Relaxed structures: R-3 CaSnO3(10-14) on F-43m SiGe(110)

1 cell of CaSnO3(10-14) on 2 of SiGe(110), with [1-210] along [001]; the film is strained by +0.5% and −3.9% in the plane and +1.6% along its normal. The learned potential PET-MAD placed the film on the substrate, for up to three pairs of terminations. DFT then relaxed up to 6 Å on each side of the interface, with the rest of the substrate held and the rest of the film rigid, and the same atoms of each slab alone.

The strained slab of R-3 CaSnO3(10-14) alone (14 Ca, 42 O and 14 Sn atoms), relaxed in r2SCAN+rVV10:
70
Lattice="0 5.5305 0 -7.8213 0 0 0 0 33.6" pbc="T T F"
O -0.668 3.656 6.56
O -5.883 2.357 7.127
O -1.762 1.004 7.173
Sn -7.811 2.017 7.519
Ca -3.735 1.954 7.652
Ca -5.679 4.509 7.872
Sn -1.397 4.745 8.065
O -3.363 4.108 8.271
O -7.41 0.22 8.448
O -0.51 3.115 9.166
O -4.553 0.836 9.442
O -5.468 3.729 10.111
O -1.784 5.412 10.063
Sn -3.652 4.738 10.371
Ca -7.415 4.742 10.655
Ca -1.292 1.934 10.91
Sn -5.05 1.959 11.088
O -3.237 2.967 11.319
O -6.92 1.279 11.443
O -4.122 0.326 12.053
O -0.333 3.598 12.464
O -5.346 2.647 13.096
O -1.229 0.97 13.169
Sn -7.225 1.962 13.427
Ca -3.169 1.973 13.64
Ca -4.859 4.719 13.902
Sn -0.804 4.728 14.116
O -6.801 0.189 14.375
O -2.684 4.046 14.446
O -7.698 3.091 15.078
O -3.909 0.833 15.489
O -1.101 5.412 16.122
O -4.806 3.735 16.195
Sn -2.98 4.728 16.452
Ca -6.746 4.739 16.666
Ca -0.614 1.954 16.928
Sn -4.38 1.963 17.141
O -2.556 2.954 17.4
O -6.26 1.281 17.471
O -3.453 0.326 18.103
O -7.486 3.598 18.514
O -4.678 2.647 19.147
O -0.561 0.97 19.22
Sn -6.556 1.962 19.477
Ca -2.501 1.973 19.691
Ca -4.191 4.719 19.953
Sn -0.136 4.728 20.166
O -6.132 0.189 20.425
O -2.015 4.046 20.497
O -7.03 3.091 21.129
O -3.241 0.833 21.54
O -0.437 5.415 22.151
O -4.127 3.727 22.267
Sn -2.309 4.734 22.507
Ca -6.071 4.754 22.694
Ca -7.764 1.949 22.943
Sn -3.711 1.955 23.219
O -5.581 1.278 23.53
O -1.893 2.962 23.481
O -2.806 0.327 24.153
O -6.852 3.574 24.435
O -7.77 0.944 25.15
O -3.995 2.584 25.316
Sn -5.959 1.95 25.535
Ca -1.683 2.184 25.718
Ca -3.625 4.733 25.933
Sn -7.374 4.676 26.088
O -5.591 0.158 26.427
O -1.483 4.335 26.485
O -6.691 3.03 27.048
